Relaxed surfaces of Y6Ti21C26 (Fm-3m)

Miller indices refer to the conventional cell with roughly a = 13.4 Å. A slab's termination, or an adsorbate's site, needn't be the most stable one. Unless it was free, the lattice is the bulk crystal's, which may come from another functional.

A (100) slab (52 C, 42 Ti and 12 Y atoms, net moment 1.6 μB), relaxed in r2SCAN with the first 35 atoms held:
106
Lattice="9.5135 0 0 0 9.5135 0 0 0 26.6127" pbc="T T F"
C 3.089 3.089 12.018
C 6.425 3.089 12.018
C 3.089 6.425 12.018
C 6.425 6.425 12.018
C 3.18 0 12.129
C 6.334 0 12.129
Ti 4.757 1.525 12.092
Ti 1.577 1.577 12.147
Ti 7.937 1.577 12.147
C 0 3.18 12.129
Ti 1.525 4.757 12.092
Y 4.757 4.757 12.054
Ti 7.988 4.757 12.092
C 0 6.334 12.129
Ti 1.577 7.937 12.147
Ti 7.937 7.937 12.147
Ti 4.757 7.988 12.092
C 0 0 12.236
Ti 0 0 14.377
Ti 3.154 0 14.377
Ti 6.36 0 14.377
C 4.757 1.421 14.377
C 1.514 1.514 14.377
C 7.999 1.514 14.377
Y 3.114 3.114 14.377
Y 6.399 3.114 14.377
Ti 0 3.154 14.377
C 1.421 4.757 14.377
C 8.093 4.757 14.377
Ti 0 6.36 14.377
Y 3.114 6.399 14.377
Y 6.399 6.399 14.377
C 1.514 7.999 14.377
C 7.999 7.999 14.377
C 4.757 8.093 14.377
Y 1.689 1.689 7.451
Y 7.824 1.689 7.451
Y 1.689 7.824 7.451
Y 7.824 7.824 7.451
C 3.36 0 7.75
C 6.154 0 7.75
C 3.258 3.258 7.755
C 6.255 3.258 7.755
C 0 3.36 7.75
Ti 4.757 4.757 7.799
C 0 6.154 7.75
C 3.258 6.255 7.755
C 6.255 6.255 7.755
Ti 4.757 1.589 7.904
Ti 1.589 4.757 7.904
Ti 7.925 4.757 7.904
Ti 4.757 7.925 7.904
C 4.757 4.757 9.812
Y 0 0 9.908
Ti 3.167 0 9.935
Ti 6.346 0 9.935
C 4.757 1.582 9.942
C 1.652 1.652 9.919
C 7.861 1.652 9.919
Ti 0 3.167 9.935
Ti 3.154 3.154 9.926
Ti 6.359 3.154 9.926
C 1.582 4.757 9.942
C 7.932 4.757 9.942
Ti 0 6.346 9.935
Ti 3.154 6.359 9.926
Ti 6.359 6.359 9.926
C 1.652 7.861 9.919
C 4.757 7.932 9.942
C 7.861 7.861 9.919
C 0 0 16.614
C 3.155 0 16.615
C 6.359 0 16.615
Ti 1.547 1.547 16.632
Ti 4.757 1.528 16.603
Ti 7.967 1.547 16.632
C 0 3.155 16.615
Ti 1.528 4.757 16.603
Ti 7.985 4.757 16.603
C 0 6.359 16.615
Ti 1.547 7.967 16.632
Ti 4.757 7.985 16.603
Ti 7.967 7.967 16.632
C 3.089 3.089 16.732
C 6.424 3.089 16.732
Y 4.757 4.757 16.716
C 3.089 6.424 16.732
C 6.424 6.424 16.732
Ti 3.229 0 18.665
Ti 6.284 0 18.665
Ti 0 3.229 18.665
Ti 0 6.284 18.665
C 4.757 1.542 18.761
C 1.678 1.678 18.808
C 7.836 1.678 18.808
Ti 3.138 3.138 18.77
Ti 6.375 3.138 18.77
C 1.542 4.757 18.761
C 7.972 4.757 18.761
Ti 3.138 6.375 18.77
Ti 6.375 6.375 18.77
C 1.678 7.836 18.808
C 7.836 7.836 18.808
C 4.757 7.972 18.761
C 4.757 4.757 19.016
Y 0 0 19.15
